Relaxed surfaces of BaMgCrF7 (P21/c)

Miller indices refer to the conventional cell with roughly a = 5.6 Å, b = 10.0 Å, c = 9.7 Å, beta = 93.1°. A slab's termination, or an adsorbate's site, needn't be the most stable one. Unless it was free, the lattice is the bulk crystal's, which may come from another functional.

A (10-2) slab (12 Ba, 12 Cr, 84 F and 12 Mg atoms, net moment 36 μB), relaxed in r2SCAN+U:
120
Lattice="9.8071 0 0 0 14.2057 0 0 0 26.7087" pbc="T T F"
F 7.365 1.369 8.143
F 7.346 8.472 8.143
F 0.166 6.057 8.175
F 5.586 6.312 8.236
F 4.738 13.16 8.175
F 9.125 13.414 8.236
F 4.805 2.025 8.68
F 0.099 9.128 8.68
Mg 5.734 0.427 8.821
Mg 8.976 7.53 8.821
F 1.843 4.004 8.879
F 3.061 11.107 8.879
Ba 6.521 4.015 8.972
Ba 8.189 11.118 8.972
F 0.377 1.625 9.145
F 4.527 8.728 9.145
Cr 8.684 0.603 9.396
Cr 6.027 7.706 9.396
F 2.595 6.518 9.721
F 2.308 13.621 9.721
Cr 1.033 5.386 9.762
F 7.597 6.58 9.795
Cr 3.871 12.489 9.762
F 7.113 13.682 9.795
F 9.257 4.322 10.133
F 5.453 11.425 10.133
F 4.373 4.25 10.178
F 0.531 11.353 10.178
Ba 2.759 2.111 10.383
Ba 2.144 9.214 10.383
F 0.197 7.014 10.532
F 4.706 14.117 10.532
F 7.878 1.959 10.618
F 6.833 9.062 10.618
F 5.295 6.825 10.919
F 9.415 13.928 10.919
Mg 3.739 5.721 11.183
Mg 1.165 12.824 11.183
F 1.933 4.763 11.395
F 2.97 11.866 11.395
F 6.926 4.423 11.598
F 7.785 11.526 11.598
Mg 8.708 3.379 11.786
Mg 6.002 10.482 11.786
F 5.27 2.275 11.971
F 9.441 9.378 11.971
F 0.412 2.211 12.08
F 4.492 9.314 12.08
F 3.066 7.081 12.481
Ba 8.043 7.058 12.548
F 1.837 14.184 12.481
Ba 6.667 14.161 12.548
F 4.356 4.719 12.838
F 0.548 11.821 12.838
F 9.333 4.821 12.858
F 5.377 11.924 12.858
Cr 5.929 3.649 13.067
Cr 8.782 10.752 13.067
F 7.55 2.603 13.279
F 7.161 9.706 13.279
F 2.646 2.358 13.43
F 2.257 9.461 13.43
Cr 1.026 1.312 13.642
Cr 3.878 8.415 13.642
F 4.43 0.14 13.851
F 9.26 0.242 13.87
F 0.474 7.243 13.851
F 5.451 7.345 13.87
Ba 1.764 5.006 14.161
F 6.741 4.983 14.228
Ba 3.14 12.108 14.161
F 7.97 12.086 14.228
F 5.315 2.75 14.629
F 9.395 9.853 14.629
F 0.367 2.686 14.737
F 4.537 9.789 14.737
Mg 3.805 1.582 14.923
Mg 1.099 8.685 14.923
F 2.022 0.538 15.11
F 2.882 7.641 15.11
F 6.837 0.198 15.314
F 7.874 7.301 15.314
Mg 6.069 6.343 15.525
Mg 8.642 13.446 15.525
F 4.512 5.239 15.789
F 0.392 12.342 15.789
F 2.974 3.002 16.091
F 1.929 10.105 16.091
F 9.61 5.05 16.177
F 5.101 12.153 16.177
Ba 7.663 2.85 16.325
Ba 7.048 9.952 16.325
F 9.276 0.711 16.531
F 5.435 7.814 16.531
F 4.354 0.639 16.576
F 0.55 7.742 16.576
F 2.21 5.484 16.914
Cr 8.774 6.678 16.947
F 2.694 12.587 16.914
Cr 5.937 13.781 16.947
F 7.212 5.545 16.988
F 7.499 12.648 16.988
Cr 3.78 4.358 17.312
Cr 1.124 11.461 17.312
F 5.281 3.336 17.564
F 9.43 10.439 17.564
Ba 1.618 0.946 17.736
Ba 3.286 8.049 17.736
F 6.746 0.957 17.829
F 7.964 8.06 17.829
Mg 0.831 4.534 17.888
Mg 4.073 11.637 17.888
F 9.709 2.936 18.029
F 5.002 10.039 18.029
F 4.221 5.752 18.473
F 9.641 6.006 18.534
F 0.682 12.855 18.473
F 5.069 13.109 18.534
F 2.461 3.592 18.565
F 2.442 10.695 18.565

A (100) slab (8 Ba, 8 Cr, 56 F and 8 Mg atoms, net moment 24 μB), relaxed in r2SCAN+U:
80
Lattice="9.5538 0 0 0 9.8071 0 0 0 26.5226" pbc="T T F"
F 2.571 7.017 7.934
F 7.348 7.694 7.934
F 1.889 0.191 8.158
F 6.666 4.712 8.158
F 6.301 0.615 8.546
F 1.524 4.288 8.546
Mg 7.868 6.009 8.842
Mg 3.091 8.702 8.842
F 0.154 6.637 9.123
F 4.931 8.074 9.123
Ba 0.309 1.847 9.234
Ba 5.086 3.056 9.234
Cr 1.939 5.936 9.37
Cr 6.716 8.774 9.37
F 3.708 5.304 9.76
F 8.485 9.407 9.76
F 3.778 0.456 9.943
F 8.555 4.448 9.943
F 7.164 7.091 10.356
F 2.387 7.62 10.356
F 7.368 2.213 10.648
F 2.591 2.69 10.648
F 1.415 0.404 11.135
F 6.191 4.5 11.135
F 1.373 5.341 11.12
F 6.15 9.37 11.12
Cr 3.112 1.076 11.594
Cr 7.889 3.828 11.594
F 4.861 1.873 11.907
F 0.084 3.03 11.907
Ba 4.781 6.674 11.879
Ba 0.004 8.037 11.879
Mg 6.683 1.055 12.2
Mg 1.906 3.848 12.2
F 8.421 0.457 12.625
F 3.644 4.446 12.625
F 8.351 5.403 12.557
F 3.574 9.307 12.557
F 2.418 2.054 13.116
F 7.195 2.849 13.116
F 2.359 6.958 13.406
F 7.136 7.753 13.406
F 5.909 5.361 13.898
F 1.133 9.35 13.898
F 5.98 0.5 13.966
F 1.203 4.404 13.966
Mg 7.648 5.959 14.323
Mg 2.871 8.752 14.323
Ba 9.549 1.77 14.643
Ba 4.773 3.133 14.643
F 9.47 6.777 14.615
F 4.693 7.934 14.615
Cr 1.665 5.98 14.929
Cr 6.441 8.731 14.929
F 3.404 0.438 15.403
F 8.181 4.466 15.403
F 3.362 5.307 15.388
F 8.139 9.403 15.388
F 6.963 7.117 15.874
F 2.186 7.594 15.874
F 7.166 2.188 16.167
F 2.389 2.716 16.167
F 0.999 5.359 16.579
F 5.776 9.352 16.579
F 1.069 0.4 16.763
F 5.846 4.503 16.763
Cr 2.838 1.033 17.152
Cr 7.615 3.871 17.152
Ba 4.468 6.751 17.289
Ba 9.245 7.96 17.289
F 4.623 1.733 17.4
F 9.4 3.17 17.4
Mg 6.463 1.105 17.681
Mg 1.686 3.798 17.681
F 8.03 5.519 17.977
F 3.253 9.192 17.977
F 2.888 5.095 18.365
F 7.665 9.616 18.365
F 2.206 2.113 18.589
F 6.983 2.79 18.589

A (110) slab (12 Ba, 12 Cr, 84 F and 12 Mg atoms, net moment 36 μB), relaxed in r2SCAN+U:
120
Lattice="9.5538 0 0 0.2924 11.2481 0 0 0 30.775" pbc="T T F"
F 4.423 4.886 8.081
F 2.502 8.883 8.427
F 6.826 9.331 8.408
F 1.873 3.902 8.691
Ba 5.052 7.494 8.717
Ba 0.438 1.808 8.822
F 2.639 0.24 9.254
F 7.408 5.858 9.425
F 7.483 0.652 9.608
Cr 3.409 4.47 9.606
F 2.86 6.318 9.647
Mg 8.142 9.894 9.604
F 0.51 10.48 9.651
F 3.976 2.667 9.784
F 8.829 8.142 9.896
F 8.509 3.382 10.013
Cr 2.355 9.806 10.019
Mg 6.848 4.204 10.319
F 4.109 9.198 10.367
F 5.08 4.963 10.535
Mg 3.293 1.237 10.928
F 5.036 0.3 10.958
F 1.533 2.076 10.972
F 0.268 5.903 11.027
Cr 8.125 6.804 10.979
F 6.453 7.699 10.965
F 1.651 8.449 11.184
Cr 6.803 0.834 11.437
F 6.317 2.68 11.394
F 2.595 4.558 11.424
Mg 2.097 6.573 11.467
F 7.611 10.214 11.485
F 2.598 10.837 11.691
F 7.441 5.211 11.918
F 8.553 1.242 12.027
F 3.842 6.946 12.189
Ba 0.237 3.608 12.623
F 8.63 7.708 12.6
F 3.744 2.025 12.686
Ba 5.101 9.161 12.784
F 6.216 0.605 13.239
Ba 4.907 4.822 13.295
F 1.526 6.231 13.384
Ba 0.381 10.347 13.383
F 1.369 1.418 13.775
F 6.216 7.018 13.785
F 2.649 8.732 14.149
F 7.37 3.165 14.154
Cr 3.075 1.784 14.442
F 2.557 3.659 14.431
Mg 7.968 7.348 14.425
F 7.434 9.357 14.51
F 3.836 11.179 14.541
F 8.53 5.496 14.632
Mg 6.666 1.429 14.927
F 8.405 0.686 15.009
Cr 1.978 7.125 15.005
F 4.849 2.261 15.09
F 3.682 6.354 15.058
F 0.219 7.94 15.075
F 9.627 3.308 15.7
F 6.164 4.894 15.717
F 4.997 8.987 15.685
Cr 7.868 4.123 15.771
Mg 3.18 9.819 15.848
F 1.441 10.562 15.766
F 1.317 5.752 16.143
F 6.01 0.069 16.234
F 2.412 1.891 16.265
F 7.289 7.589 16.344
Cr 6.771 9.464 16.333
Mg 1.878 3.9 16.35
F 7.197 2.516 16.626
F 2.476 8.083 16.621
F 3.63 4.231 16.99
F 8.477 9.83 17
Ba 9.465 0.901 17.392
F 8.321 5.017 17.391
Ba 4.939 6.427 17.48
F 3.63 10.643 17.536
Ba 4.745 2.087 17.991
F 6.103 9.223 18.089
F 1.217 3.54 18.175
Ba 9.609 7.64 18.152
F 6.004 4.302 18.586
F 1.293 10.006 18.748
F 2.405 6.037 18.857
F 7.248 0.412 19.084
F 2.235 1.035 19.29
Mg 7.749 4.675 19.308
Cr 3.043 10.414 19.338
F 7.252 6.69 19.351
F 3.529 8.568 19.381
F 8.195 2.799 19.591
F 9.578 5.345 19.748
F 3.393 3.549 19.81
Cr 1.721 4.445 19.796
F 8.314 9.172 19.803
Mg 6.553 10.011 19.847
F 4.811 10.948 19.818
F 4.766 6.285 20.24
F 5.737 2.051 20.408
Mg 2.998 7.044 20.457
Cr 7.492 1.442 20.756
F 1.338 7.866 20.762
F 1.017 3.106 20.88
F 5.87 8.581 20.991
F 9.336 0.768 21.124
F 6.986 4.93 21.128
Mg 1.704 1.354 21.171
Cr 6.437 6.779 21.169
F 2.363 10.596 21.167
F 2.438 5.39 21.35
F 7.207 11.008 21.522
Ba 9.408 9.44 21.953
Ba 4.794 3.754 22.058
F 7.973 7.346 22.084
F 7.344 2.365 22.348
F 3.02 1.917 22.367
F 5.423 6.362 22.694

A (10-1) slab (12 Ba, 12 Cr, 84 F and 12 Mg atoms, net moment 36 μB), relaxed in r2SCAN+U with the first 68 atoms held:
120
Lattice="9.8071 0 0 0 10.7756 0 0 0 32.6276" pbc="T T F"
F 2.822 2.117 12.519
F 7.639 7.534 12.543
F 6.769 10.144 12.608
Ba 1.75 10.159 12.592
F 1.866 4.737 12.694
Ba 6.653 4.722 12.71
F 7.725 1.988 12.784
F 2.735 7.347 12.759
Mg 5.937 1.052 13.305
Cr 1.115 6.425 13.292
F 5.321 2.766 13.822
F 0.438 8.098 13.79
F 5.397 8.175 13.789
F 0.461 2.696 13.865
F 4.486 5.445 13.922
F 9.346 5.515 13.879
F 4.41 0.036 13.955
F 9.369 0.113 13.954
Mg 3.87 7.159 14.439
Cr 8.692 1.786 14.452
F 7.072 0.864 14.985
Ba 3.154 3.489 15.034
F 7.941 3.474 15.05
F 2.082 6.223 14.96
F 3.038 8.843 15.136
F 2.168 0.677 15.201
F 6.985 6.094 15.225
Ba 8.057 8.828 15.152
Mg 8.773 5.158 15.746
Cr 3.789 10.531 15.734
F 4.465 1.428 16.231
F 9.314 1.505 16.231
F 4.443 6.802 16.307
F 9.389 6.872 16.264
F 5.364 9.621 16.321
F 0.493 4.142 16.397
F 5.342 4.219 16.396
F 0.418 9.551 16.364
Mg 1.034 0.489 16.881
Cr 6.018 5.892 16.894
F 7.639 4.97 17.426
F 2.822 10.329 17.402
Ba 1.75 7.595 17.476
F 6.769 7.58 17.491
F 1.866 2.173 17.578
Ba 6.653 2.158 17.593
F 2.735 4.783 17.643
F 7.725 10.2 17.667
Cr 1.115 3.861 18.176
Mg 5.937 9.264 18.188
F 0.461 0.132 18.749
F 5.321 0.202 18.706
F 0.438 5.534 18.673
F 5.397 5.611 18.673
F 4.486 2.881 18.806
F 9.346 2.951 18.763
F 4.41 8.248 18.839
F 9.369 8.325 18.838
Mg 3.87 4.595 19.323
Cr 8.692 9.998 19.336
F 2.082 3.659 19.844
Ba 3.154 0.925 19.918
F 7.941 0.91 19.933
F 7.072 9.076 19.868
F 3.038 6.279 20.02
Ba 8.057 6.263 20.035
F 6.985 3.53 20.109
F 2.168 8.888 20.085
F 7.363 4.45 8.145
F 4.49 5.311 8.555
F 9.132 2.564 9.036
F 0.39 5.235 9.04
F 4.691 2.348 9.08
Mg 5.692 4.001 9.053
Cr 8.66 4.295 9.568
Ba 2.799 5.867 10.226
F 2.222 3.246 10.347
F 7.062 3.403 10.35
F 7.927 5.969 10.282
F 2.942 0.594 10.448
Ba 8.009 0.663 10.401
F 6.994 8.727 10.359
Cr 3.787 2.186 10.775
F 9.586 9.302 10.823
Mg 8.633 7.655 10.884
F 4.618 3.984 11.001
F 9.395 4.021 11.332
F 5.389 1.341 11.439
F 5.3 6.756 11.427
F 0.347 1.274 11.532
F 0.472 6.758 11.516
F 4.351 9.233 11.503
Mg 1.066 2.984 11.972
Cr 5.939 8.45 11.98
Cr 3.868 7.973 20.648
Mg 8.741 2.663 20.655
F 9.46 4.373 21.096
F 5.456 7.189 21.125
F 9.335 9.665 21.112
F 4.418 4.306 21.188
F 4.507 9.667 21.2
F 0.413 1.626 21.296
F 5.189 1.663 21.626
Mg 1.174 8.768 21.744
F 0.221 7.121 21.804
Cr 6.02 3.461 21.853
Ba 1.799 4.984 22.226
F 6.865 5.053 22.179
F 2.745 2.244 22.278
F 7.585 2.401 22.281
F 2.813 7.695 22.268
F 1.88 10.454 22.346
Ba 7.008 10.555 22.402
Cr 1.147 1.352 23.06
F 5.116 3.299 23.547
F 9.417 0.412 23.588
Mg 4.115 1.646 23.574
F 0.675 3.082 23.591
F 5.317 0.336 24.073
F 2.444 1.197 24.483
